Relaxed surfaces of CdBeS2 (Pna21)

Miller indices refer to the conventional cell with roughly a = 6.4 Å, b = 7.6 Å, c = 6.2 Å. A slab's termination, or an adsorbate's site, needn't be the most stable one. Unless it was free, the lattice is the bulk crystal's, which may come from another functional.

A (010) slab (8 Be, 8 Cd and 16 S atoms), relaxed in PBEsol:
32
Lattice="6.1508 0 0 0 6.3963 0 0 0 28.0823" pbc="T T F"
S 0.505 5.745 7.093
S 4.102 3.441 7.54
Cd 2.836 5.509 7.766
Be 5.999 4.024 7.873
S 1.02 2.865 9.082
Cd 0.005 0.566 9.216
Be 3.165 2.756 9.265
S 3.668 0.707 9.526
S 3.69 3.91 10.976
Cd 0.041 3.759 11.245
Be 3.112 5.948 11.205
S 1.001 6.076 11.388
S 4.086 0.326 12.883
Be 0.039 0.442 13.086
Cd 3.109 2.629 13.066
S 0.611 2.473 13.326
S 0.611 5.671 14.756
Be 0.039 3.641 14.996
Cd 3.109 5.828 15.016
S 4.086 3.524 15.2
S 1.001 2.878 16.694
Cd 0.041 0.561 16.837
Be 3.112 2.75 16.877
S 3.69 0.711 17.107
S 3.668 3.905 18.556
Be 3.165 5.954 18.817
Cd 0.005 3.764 18.866
S 1.02 6.063 19.001
Be 5.999 0.826 20.209
Cd 2.836 2.311 20.316
S 4.102 0.243 20.542
S 0.505 2.547 20.989

A (010) slab (8 Be, 8 Cd and 16 S atoms), relaxed in PBEsol:
32
Lattice="6.1508 0 0 0 6.3963 0 0 0 28.08" pbc="T T F"
S 4.093 0.258 7.096
S 0.488 2.573 7.508
Cd 2.876 2.255 7.76
Be 5.882 0.722 7.854
S 0.615 5.705 9.067
Be 0.035 3.641 9.24
Cd 3.144 5.813 9.255
S 4.085 3.522 9.54
S 1.019 2.884 10.958
Cd 0.05 0.578 11.198
Be 3.121 2.741 11.226
S 3.689 0.696 11.4
S 3.687 3.903 12.889
Cd 0.039 3.77 13.093
Be 3.127 5.938 13.078
S 1.026 6.068 13.318
S 4.102 0.328 14.762
Be 0.052 0.458 15.002
Cd 3.115 2.626 14.987
S 0.612 2.494 15.191
S 0.614 5.7 16.68
Be 0.046 3.655 16.854
Cd 3.125 5.818 16.882
S 4.094 3.512 17.122
S 1.01 2.874 18.54
Cd 0.069 0.584 18.825
Be 3.111 2.755 18.84
S 3.69 0.691 19.012
Be 2.806 5.674 20.226
Cd 5.952 4.141 20.32
S 3.564 3.824 20.572
S 1.018 6.138 20.984

A (100) slab (8 Be, 8 Cd and 16 S atoms), relaxed in PBEsol:
32
Lattice="6.1508 0 0 0 7.5799 0 0 0 25.3938" pbc="T T F"
S 0.465 2.638 7.101
S 0.98 6.873 7.436
Cd 2.778 2.804 7.742
Be 2.862 6.709 7.992
S 4.076 0.744 8.192
Be 0.09 0.974 8.294
Cd 0.078 4.756 8.354
S 3.699 4.958 8.637
S 0.618 1.149 10.377
Cd 3.122 0.913 10.575
S 1.017 4.504 10.737
Be 3.114 4.723 10.676
S 4.104 3.044 11.439
Be 0.063 2.824 11.531
Cd 0.056 6.63 11.64
S 3.703 6.395 11.821
S 0.628 2.605 13.572
Cd 3.131 2.84 13.754
Be 3.139 6.614 13.863
S 1.029 6.834 13.955
S 4.092 0.714 14.657
Be 0.039 0.933 14.718
Cd 0.047 4.703 14.819
S 3.693 4.939 15.016
S 0.624 1.168 16.757
Cd 3.153 0.966 17.039
Be 3.165 4.764 17.1
S 1 4.534 17.202
Be 5.938 2.919 17.402
Cd 5.854 6.594 17.652
S 4.055 3.083 17.958
S 3.541 6.427 18.292

A (110) slab (12 Be, 12 Cd and 24 S atoms), relaxed in PBEsol with the first 20 atoms held:
48
Lattice="6.1508 0 0 0 9.918 0 0 0 28.5939" pbc="T T F"
Be 3.081 5.789 11.383
S 0.98 5.702 11.627
S 4.055 1.162 12.123
Be 0.006 1.417 12.078
Be 3.081 9.29 12.614
S 0.98 9.545 12.569
S 4.055 5.005 13.065
Be 0.006 4.918 13.309
S 0.572 2.891 13.496
Cd 3.072 2.797 13.754
Cd 6.148 8.495 14.629
S 3.647 8.765 14.58
S 0.572 6.067 15
Cd 3.072 6.338 14.951
Cd 6.148 2.117 15.826
S 3.647 2.024 16.085
Be 3.081 9.914 16.271
S 0.98 9.827 16.516
S 4.055 5.287 17.012
Be 0.006 5.542 16.967
S 4.059 6.938 7.143
S 0.992 5.367 7.591
Be 5.971 6.988 7.747
S 4.062 0.93 8.044
Be 2.925 5.617 8.112
S 0.598 8.675 8.645
Cd 3.152 8.646 8.72
Be 5.82 0.573 8.857
Cd 0.02 4.388 9.657
S 3.649 4.61 9.735
Cd 3.097 2.121 9.978
S 0.571 1.94 10.101
Cd 6.12 7.889 11.004
S 3.623 7.831 11.148
Be 3.072 3.512 17.485
S 0.961 3.734 17.497
S 4.044 9.131 17.968
Be 0.012 9.096 18.248
S 0.56 7.032 18.373
Cd 3.058 6.918 18.673
Cd 2.742 0.705 19.44
S 3.674 3.005 19.469
Cd 0.048 2.606 19.654
S 0.461 0.166 20.013
Cd 5.917 5.867 20.449
Be 2.764 4.422 20.688
S 3.567 6.23 21.014
S 0.982 4.031 21.488

A (320) slab (24 Be, 24 Cd and 48 S atoms), relaxed in PBEsol:
96
Lattice="6.1508 0 0 0 26.0909 0 0 0 24.2476" pbc="T T F"
S 4.134 22.292 7.097
S 0.558 20.066 7.167
S 4.126 2.347 7.292
S 0.529 13.177 7.333
S 1.057 0.723 7.416
S 3.593 16.113 7.443
S 1.032 6.772 7.621
S 3.579 9.152 7.624
Cd 2.833 13.8 7.814
Cd 2.912 20.29 7.774
Be 5.923 21.788 7.837
Be 6.047 2.291 7.898
Cd 5.97 8.856 7.912
Cd 5.871 15.402 7.915
Be 2.984 0.87 7.997
Be 2.918 7.305 8.046
S 4.099 5.957 9.012
S 0.612 3.766 9.128
Cd 3.129 3.649 9.167
Be 0.076 5.826 9.203
S 4.061 12.131 9.21
Be 0.033 12.383 9.189
Cd 3.151 23.251 9.171
Cd 0.072 25.455 9.242
Be 3.095 10.257 9.327
Cd 0.042 18.964 9.341
S 0.628 22.979 9.302
S 0.983 10.511 9.371
Be 3.128 16.767 9.363
S 3.711 25.701 9.437
S 1.011 16.663 9.635
S 3.695 18.798 9.633
S 0.614 13.546 10.918
S 4.096 15.69 10.912
S 0.623 6.646 11.108
S 4.099 21.852 11.093
Cd 3.128 6.909 11.16
S 3.681 9.383 11.201
Cd 3.123 13.376 11.192
Be 0.056 15.58 11.167
Be 0.054 22.116 11.169
Be 3.118 0.441 11.304
Cd 0.027 2.575 11.294
Cd 0.039 9.108 11.254
Be 3.136 19.994 11.302
S 1.031 20.259 11.282
S 1.01 0.272 11.424
S 3.67 2.48 11.403
S 0.594 23.277 12.844
S 4.085 25.485 12.824
Be 0.061 5.763 12.946
Be 0.043 25.316 12.943
S 4.106 5.498 12.966
S 0.606 16.374 13.047
Cd 3.115 16.649 12.994
Cd 3.102 23.182 12.954
Be 3.13 3.641 13.079
Be 3.131 10.177 13.08
Cd 0.047 12.381 13.056
Cd 0.052 18.848 13.087
S 3.698 19.111 13.14
S 1.024 3.905 13.155
S 1.02 10.067 13.335
S 3.69 12.211 13.33
S 0.62 6.959 14.614
S 4.087 9.094 14.612
S 0.636 0.056 14.811
S 3.703 2.778 14.946
Cd 3.118 6.793 14.907
Be 0.053 8.99 14.884
S 4.059 15.245 14.877
Be 0.02 15.5 14.92
Cd 3.147 0.302 15.006
S 0.985 13.625 15.037
Be 3.152 19.931 15.044
Cd 0.076 2.506 15.077
Be 3.108 13.374 15.059
S 3.688 21.991 15.12
Cd 0.054 22.108 15.081
S 1.024 19.8 15.236
Be 5.993 18.452 16.202
Cd 2.796 10.355 16.333
Cd 2.895 16.901 16.336
Be 2.971 23.466 16.349
Be 6.059 24.887 16.25
Be 2.848 3.969 16.411
Cd 5.908 11.956 16.434
Cd 5.987 5.467 16.474
S 0.504 16.605 16.624
S 4.107 18.985 16.627
S 0.517 9.644 16.804
S 4.133 25.034 16.832
S 3.605 12.58 16.914
S 1.05 23.41 16.955
S 3.633 5.691 17.081
S 1.059 3.465 17.151

A (210) slab (16 Be, 16 Cd and 32 S atoms), relaxed in PBEsol with the first 23 atoms held:
64
Lattice="6.1508 0 0 0 16.4538 0 0 0 26.0008" pbc="T T F"
Cd 3.072 12.589 10.922
S 4.055 14.902 10.92
Be 0.006 14.746 11.127
Be 3.081 2.674 11.762
S 0.98 2.931 11.795
S 4.055 4.528 11.826
Be 0.006 4.786 11.859
Be 3.081 9.167 12.494
S 0.98 9.011 12.701
Cd 6.148 11.324 12.699
S 3.647 11.158 12.918
S 0.572 15.341 13.083
Cd 3.072 15.614 13.117
Cd 6.148 1.315 13.451
S 3.647 1.588 13.484
S 0.572 5.772 13.65
Cd 3.072 5.605 13.869
S 4.055 7.919 13.867
Be 0.006 7.763 14.074
Be 3.081 12.144 14.709
S 0.98 12.401 14.742
S 4.055 13.999 14.772
Be 0.006 14.256 14.805
S 0.479 12.77 7.085
S 3.552 15.688 7.513
Cd 2.77 13.36 7.625
S 0.503 3.232 7.692
S 4.079 5.454 7.896
Cd 5.826 14.916 7.9
Cd 2.859 3.382 8.309
Be 5.875 4.87 8.555
S 0.964 9.855 8.69
S 4.037 11.528 8.796
Be 0.058 11.721 8.836
Be 2.856 9.948 9.257
Be 3.084 16.136 9.489
Cd 6.144 1.868 9.716
S 0.965 16.001 9.74
S 3.644 1.675 9.972
S 0.577 5.893 10.142
Cd 3.109 6.146 10.082
Cd 0.037 8.378 10.43
S 3.659 8.585 10.549
S 0.566 12.74 10.688
Be 3.111 2.137 15.481
S 0.987 2.041 15.666
Cd 0.027 4.364 15.732
S 3.663 4.176 15.848
S 0.596 8.369 16.005
Cd 3.121 8.582 16.14
S 3.653 11.052 16.433
Be 5.939 0.648 16.502
Cd 0.033 10.787 16.475
S 0.594 15.236 16.593
Cd 3.133 15.193 16.845
S 4.051 1.027 16.948
Be 2.929 5.521 17.21
Be 6.016 6.948 17.28
S 1.004 5.391 17.786
S 4.082 7.042 17.84
Be 2.776 12.096 17.995
Cd 5.877 13.531 18.255
S 0.989 11.494 18.664
S 3.535 13.742 18.848

A (120) slab (16 Be, 16 Cd and 32 S atoms), relaxed in PBEsol:
64
Lattice="6.1508 0 0 0 14.8695 0 0 0 25.8353" pbc="T T F"
S 4.076 12.848 7.073
S 3.55 2.076 7.254
S 4.072 8.864 7.448
S 3.534 5.509 7.625
Cd 5.822 1.746 7.963
Cd 5.894 5.559 7.973
Be 5.94 9.168 8.002
Be 5.821 12.78 7.961
S 0.623 11.003 8.348
Cd 3.186 10.961 8.419
Cd 3.15 14.743 8.381
Be 3.141 3.668 8.539
S 1.018 7.614 8.467
Be 3.181 7.353 8.555
S 0.633 14.444 8.694
S 1.006 3.627 8.863
S 4.094 3.481 10.441
S 3.706 7.53 10.627
Be 0.042 3.471 10.738
Be 0.036 14.628 10.738
Cd 0.055 7.295 10.826
Cd 0.036 11.034 10.844
S 4.085 14.407 10.775
S 3.684 11.024 10.964
S 0.609 1.619 11.576
Cd 3.119 1.607 11.794
Cd 3.13 5.368 11.764
Be 3.158 9.179 11.833
Be 3.14 12.876 11.844
S 1.033 13.116 11.778
S 0.632 5.113 11.945
S 1.056 9.158 12.147
S 4.132 8.989 13.689
S 3.707 13.034 13.89
Cd 0.044 1.671 14.041
Be 0.065 5.271 13.992
Be 0.082 8.968 14.003
S 4.108 5.031 14.057
Cd 0.055 12.779 14.072
S 3.685 1.659 14.26
S 0.608 7.124 14.872
Cd 3.111 7.114 14.991
Cd 3.13 10.852 15.009
Be 3.111 3.52 15.098
S 1.01 3.741 15.061
Be 3.117 14.676 15.097
S 0.63 10.618 15.208
S 1.019 14.667 15.395
S 4.081 14.52 16.973
S 3.708 3.703 17.141
Be 0.106 10.795 17.28
Be 0.066 14.479 17.296
Cd 0.11 7.186 17.416
S 4.093 10.533 17.368
Cd 0.075 3.404 17.454
S 3.699 7.144 17.487
Be 2.864 8.98 17.833
Cd 2.746 1.531 17.873
Be 2.745 5.367 17.875
Cd 2.819 12.588 17.862
S 0.458 12.638 18.21
S 0.997 9.283 18.387
S 0.475 1.202 18.581
S 1 5.299 18.762

A (110) slab (24 Be, 24 Cd and 48 S atoms), relaxed in PBEsol:
96
Lattice="6.1508 0 0 0 19.836 0 0 0 29.5804" pbc="T T F"
S 4.088 16.868 7.148
S 1.026 15.289 7.58
Be 5.999 16.906 7.756
S 4.087 0.933 8.058
S 4.111 10.767 8.082
Be 2.954 15.548 8.114
S 0.535 8.584 8.558
S 0.623 18.582 8.672
Cd 3.178 18.575 8.735
Be 5.831 0.553 8.878
Be 5.902 10.402 8.893
Cd 2.892 8.914 9.104
S 3.561 4.73 9.576
Cd 0.054 14.273 9.624
S 3.691 14.551 9.74
Cd 3.146 2.275 9.923
Cd 3.137 12.091 9.949
S 0.63 1.898 10.116
S 0.611 11.847 10.11
Cd 5.842 4.201 10.15
Cd 0.022 7.904 10.901
Cd 0.022 17.772 11.033
S 3.674 7.792 11.206
S 3.664 17.74 11.152
Be 3.117 5.728 11.336
Be 3.118 15.712 11.417
S 0.999 5.692 11.617
S 1.011 15.559 11.612
S 4.074 1.176 12.068
Be 0.027 1.396 12.106
S 4.08 11.084 12.099
Be 0.038 11.335 12.095
Be 3.116 9.285 12.611
S 1.01 9.538 12.563
Be 3.125 19.212 12.583
S 1.016 19.456 12.586
S 4.081 5.009 13.07
S 4.092 14.927 13.087
Be 0.034 4.921 13.324
Be 0.043 14.82 13.316
S 0.599 2.886 13.503
S 0.599 12.796 13.516
Cd 3.107 2.788 13.723
Cd 3.101 12.711 13.735
Cd 0.032 8.492 14.62
S 3.684 8.766 14.579
Cd 0.028 18.389 14.638
S 3.689 18.7 14.566
Cd 3.103 16.279 14.943
S 0.609 6.066 15.001
Cd 3.108 6.341 14.96
S 0.613 15.969 15.014
Cd 0.026 2.121 15.846
Cd 0.032 12.045 15.857
S 3.674 2.036 16.064
S 3.675 11.946 16.078
Be 3.118 0.012 16.264
Be 3.109 9.911 16.257
S 1.006 9.824 16.511
S 1.017 19.742 16.493
S 4.086 5.295 17.017
Be 0.041 5.547 16.969
S 4.091 15.213 16.995
Be 0.05 15.456 16.998
Be 3.114 3.498 17.486
S 1.005 3.749 17.482
Be 3.102 13.437 17.474
S 0.998 13.657 17.512
S 4.075 9.141 17.963
S 4.086 19.109 17.969
Be 0.042 9.104 18.245
Be 0.043 18.957 18.163
S 0.598 7.04 18.374
S 0.589 16.928 18.428
Cd 3.097 16.896 18.547
Cd 3.098 6.928 18.68
Cd 2.766 10.631 19.43
S 3.686 2.985 19.471
S 3.705 12.934 19.464
Cd 0.062 2.741 19.631
Cd 0.071 12.557 19.658
S 0.616 0.281 19.84
Cd 3.13 0.559 19.956
S 0.485 10.103 20.004
Cd 5.967 5.918 20.476
Be 2.827 4.431 20.688
Be 2.755 14.279 20.702
Cd 0.103 16.093 20.845
S 3.699 16.087 20.908
S 3.611 6.248 21.022
S 1.035 4.065 21.499
S 1.012 13.9 21.522
Be 6.029 19.12 21.467
Be 2.924 17.763 21.824
S 4.101 19.379 22
S 1.013 17.8 22.433

A (210) slab (32 Be, 32 Cd and 64 S atoms), relaxed in PBEsol:
128
Lattice="6.1508 0 0 0 32.9077 0 0 0 26.2628" pbc="T T F"
S 1.03 0.401 7.111
S 4.109 2.038 7.16
Be 2.955 0.495 7.679
Be 6.029 1.908 7.756
S 1.023 6.401 7.972
S 1.046 22.832 8
S 3.569 8.763 8.24
S 3.606 25.179 8.275
S 0.513 12.805 8.408
S 0.509 29.264 8.39
Be 2.909 6.88 8.456
Cd 5.96 8.439 8.494
Be 2.93 23.299 8.474
Cd 6.002 24.873 8.52
S 3.578 15.7 8.847
Cd 0.099 31.686 8.763
Cd 2.826 29.663 8.93
S 3.728 31.993 8.945
Cd 2.82 13.361 8.954
S 0.527 19.66 8.988
S 0.608 3.25 9.124
Cd 3.124 3.121 9.173
Cd 5.861 14.952 9.245
S 4.092 5.434 9.267
S 4.122 21.835 9.254
Be 0.068 5.285 9.439
Be 0.135 21.642 9.457
Cd 2.854 19.742 9.638
Be 3.084 9.67 10.057
S 0.973 9.922 10.127
Be 3.116 26.099 10.081
S 1.008 26.385 10.131
S 4.049 11.545 10.152
Be 0.021 11.802 10.16
S 4.094 27.968 10.184
Be 0.055 28.28 10.156
Be 3.108 16.127 10.827
Be 3.133 32.61 10.9
Cd 0.03 18.366 11.029
S 1.029 32.431 11.043
Cd 0.04 1.821 11.135
S 0.994 16.02 11.093
S 3.686 1.705 11.26
S 3.691 18.113 11.324
S 0.617 5.888 11.423
Cd 3.123 6.135 11.513
S 0.641 22.331 11.452
Cd 3.153 22.614 11.504
Cd 0.029 8.318 11.842
S 3.67 8.589 11.819
Cd 0.069 24.769 11.841
S 3.707 25.04 11.852
S 0.603 12.761 12.007
S 0.638 29.212 12.001
S 4.083 14.886 12.243
S 4.119 31.341 12.244
Cd 3.111 12.554 12.264
Cd 3.141 29.016 12.277
Be 0.077 31.202 12.439
Be 0.045 14.756 12.483
Be 3.151 2.663 13.074
S 1.044 2.947 13.132
S 4.109 4.528 13.142
Be 0.054 4.806 13.148
Be 3.13 19.107 13.115
S 1.033 19.386 13.12
S 4.119 20.966 13.131
Be 0.076 21.25 13.188
Be 3.121 9.157 13.78
Be 3.153 25.619 13.824
S 1.008 9.027 14.02
Cd 0.036 11.359 13.999
S 1.043 25.48 14.019
Cd 0.065 27.805 13.986
S 3.678 11.152 14.256
S 3.713 27.609 14.262
S 0.595 15.324 14.443
Cd 3.104 15.595 14.421
S 0.632 31.781 14.411
Cd 3.145 32.052 14.422
Cd 0.078 1.299 14.759
S 3.716 1.583 14.811
Cd 0.048 17.778 14.75
S 3.693 18.026 14.84
S 0.616 5.8 14.939
S 0.61 22.208 15.003
Cd 3.115 22.092 15.128
Cd 3.105 5.548 15.234
S 4.069 7.893 15.17
S 4.104 24.39 15.22
Be 0.033 7.786 15.435
Be 0.058 24.211 15.363
Be 3.096 12.111 16.103
S 0.974 12.368 16.111
S 4.048 13.992 16.136
Be 3.13 28.541 16.107
S 1.019 28.853 16.078
S 4.084 30.436 16.132
Be 0.009 14.243 16.206
Be 0.04 30.722 16.182
Cd 5.929 4.172 16.625
Be 3.21 2.271 16.806
Be 3.144 18.628 16.824
S 1.046 2.079 17.009
Cd 2.786 8.961 17.018
S 1.016 18.479 16.996
S 3.683 20.663 17.138
Cd 0.049 20.792 17.09
S 3.602 4.254 17.275
Cd 5.895 10.552 17.309
S 0.652 24.828 17.318
Cd 5.901 27.158 17.332
S 0.503 8.213 17.416
Cd 3.174 25.135 17.5
Cd 2.927 31.948 17.743
Be 6.005 0.614 17.789
Cd 2.885 15.474 17.769
Be 5.985 17.033 17.806
S 3.589 11.108 17.854
S 3.584 27.557 17.872
S 0.493 15.15 18.023
S 0.531 31.642 17.988
S 4.121 1.081 18.263
S 4.099 17.513 18.291
Be 2.953 22.005 18.506
Be 6.03 23.418 18.583
S 1.033 21.875 19.103
S 4.106 23.513 19.152
